Relaxed structures from a DFT study of MoH adsorbed on Si-terminated Mo5Si3(110)

They can include metastable forms and reference structures, such as a clean host or a free molecule. Learned potentials proposed many of the starting structures, and made any amorphous part.

A slab (HMo31Si24), relaxed in rev-vdW-DF2 with the first 21 atoms held:
56
Lattice="10.0396 0 0 -0.743 10.012 0 0 0 22.5" pbc="T T F"
Si 9.141 0.834 6
Si 7.344 2.503 6
Si 5.547 4.172 6
Si 3.75 5.84 6
Si 1.953 7.509 6
Si 0.156 9.178 6
Mo 6.842 0.161 7.01
Mo 1.4 1.508 7.01
Mo 3.248 3.498 7.01
Mo 7.846 4.845 7.01
Mo -0.346 6.835 7.01
Mo 4.251 8.183 7.01
Si 4.121 0.834 7.129
Si 0.527 4.172 7.129
Si 6.973 7.509 7.129
Mo 8.93 2.409 8.058
Mo 5.758 2.597 8.058
Mo 5.335 5.746 8.058
Mo 2.164 5.935 8.058
Mo 1.741 9.083 8.058
Mo 8.61 9.272 8.058
Mo 5.021 0.004 9.403
Si 0.772 0.827 9.377
Si 7.462 0.843 9.393
Mo 3.241 1.651 9.449
Mo 1.41 3.345 9.437
Si 3.873 4.144 9.413
Si 7.225 4.17 9.364
Mo -0.349 4.986 9.427
Mo 7.853 6.681 9.432
Si 0.273 7.493 9.374
Si 3.623 7.505 9.373
Mo 6.094 8.318 9.432
Mo 5.779 2.631 10.727
Mo 5.337 5.767 10.732
Mo 2.175 5.889 10.718
Mo 1.727 9.047 10.722
Mo 8.57 9.25 10.726
Mo 8.957 2.419 10.757
Mo 6.838 0.115 11.748
Si 4.144 0.692 11.715
Mo 1.374 1.498 11.732
Mo 7.907 4.845 11.707
Mo -0.316 6.838 11.744
Mo 4.28 8.16 11.731
Si 0.535 4.177 11.837
Mo 3.257 3.436 11.943
Si 6.991 7.486 11.857
Si 9.142 0.812 12.779
Si 5.691 4.316 12.805
Si 3.734 5.843 12.783
Si 1.959 7.487 12.761
Si 0.148 9.17 12.766
Si 7.345 2.509 12.856
Mo 4.935 2.121 13.445
H 3.071 2.729 13.64

A slab (HMo31Si24), relaxed in rev-vdW-DF2 with the first 21 atoms held:
56
Lattice="10.0396 0 0 -0.743 10.012 0 0 0 22.5" pbc="T T F"
Si 9.141 0.834 6
Si 7.344 2.503 6
Si 5.547 4.172 6
Si 3.75 5.84 6
Si 1.953 7.509 6
Si 0.156 9.178 6
Mo 6.842 0.161 7.01
Mo 1.4 1.508 7.01
Mo 3.248 3.498 7.01
Mo 7.846 4.845 7.01
Mo -0.346 6.835 7.01
Mo 4.251 8.183 7.01
Si 4.121 0.834 7.129
Si 0.527 4.172 7.129
Si 6.973 7.509 7.129
Mo 8.93 2.409 8.058
Mo 5.758 2.597 8.058
Mo 5.335 5.746 8.058
Mo 2.164 5.935 8.058
Mo 1.741 9.083 8.058
Mo 8.61 9.272 8.058
Mo 5.014 0.021 9.437
Si 0.792 0.84 9.373
Si 7.477 0.836 9.39
Mo 3.246 1.646 9.432
Mo 1.407 3.349 9.432
Si 3.86 4.161 9.363
Si 7.212 4.172 9.391
Mo -0.349 4.987 9.431
Mo 7.863 6.679 9.408
Si 0.279 7.514 9.374
Si 3.64 7.511 9.4
Mo 6.093 8.33 9.44
Mo 8.936 2.446 10.739
Mo 5.756 2.556 10.747
Mo 5.3 5.696 10.7
Mo 2.132 5.927 10.737
Mo 1.778 9.083 10.725
Mo 8.643 9.3 10.716
Mo 1.396 1.489 11.743
Mo 3.25 3.467 11.72
Mo 7.897 4.871 11.743
Mo -0.327 6.813 11.732
Si 7.097 7.526 11.734
Mo 6.825 0.117 11.764
Mo 4.293 8.144 11.826
Si 4.123 0.82 11.852
Si 0.548 4.155 11.853
Si 9.138 0.842 12.764
Si 7.354 2.513 12.783
Si 5.513 4.177 12.801
Si 3.616 5.743 12.812
Si 1.955 7.541 12.784
Si 0.161 9.173 12.766
Mo 5.793 6.603 13.484
H 5.73 4.937 14.291

A slab (HMo31Si24), relaxed in rev-vdW-DF2 with the first 21 atoms held:
56
Lattice="10.0396 0 0 -0.743 10.012 0 0 0 22.5" pbc="T T F"
Si 9.141 0.834 6
Si 7.344 2.503 6
Si 5.547 4.172 6
Si 3.75 5.84 6
Si 1.953 7.509 6
Si 0.156 9.178 6
Mo 6.842 0.161 7.01
Mo 1.4 1.508 7.01
Mo 3.248 3.498 7.01
Mo 7.846 4.845 7.01
Mo -0.346 6.835 7.01
Mo 4.251 8.183 7.01
Si 4.121 0.834 7.129
Si 0.527 4.172 7.129
Si 6.973 7.509 7.129
Mo 8.93 2.409 8.058
Mo 5.758 2.597 8.058
Mo 5.335 5.746 8.058
Mo 2.164 5.935 8.058
Mo 1.741 9.083 8.058
Mo 8.61 9.272 8.058
Mo 5.014 0.001 9.413
Si 0.771 0.821 9.38
Si 7.471 0.835 9.386
Mo 1.398 3.335 9.441
Si 3.853 4.151 9.408
Si 7.232 4.182 9.363
Mo -0.348 4.987 9.434
Mo 7.851 6.686 9.435
Si 0.269 7.5 9.375
Si 3.62 7.507 9.37
Mo 6.089 8.316 9.433
Mo 3.238 1.645 9.454
Mo 5.781 2.612 10.657
Mo 5.332 5.765 10.732
Mo 2.158 5.902 10.705
Mo 1.727 9.052 10.726
Mo 8.565 9.254 10.727
Mo 8.961 2.419 10.763
Mo 6.807 0.121 11.74
Mo 1.396 1.513 11.744
Mo 7.894 4.842 11.712
Mo -0.329 6.83 11.742
Mo 4.263 8.146 11.732
Si 4.122 0.708 11.762
Mo 3.305 3.41 11.88
Si 0.551 4.162 11.852
Si 6.981 7.487 11.855
Si 9.122 0.808 12.776
Si 7.298 2.497 12.818
Si 5.672 4.294 12.808
Si 3.709 5.817 12.765
Si 1.948 7.489 12.767
Si 0.137 9.166 12.761
Mo 4.86 2.149 13.549
H 3.948 2.341 15.034
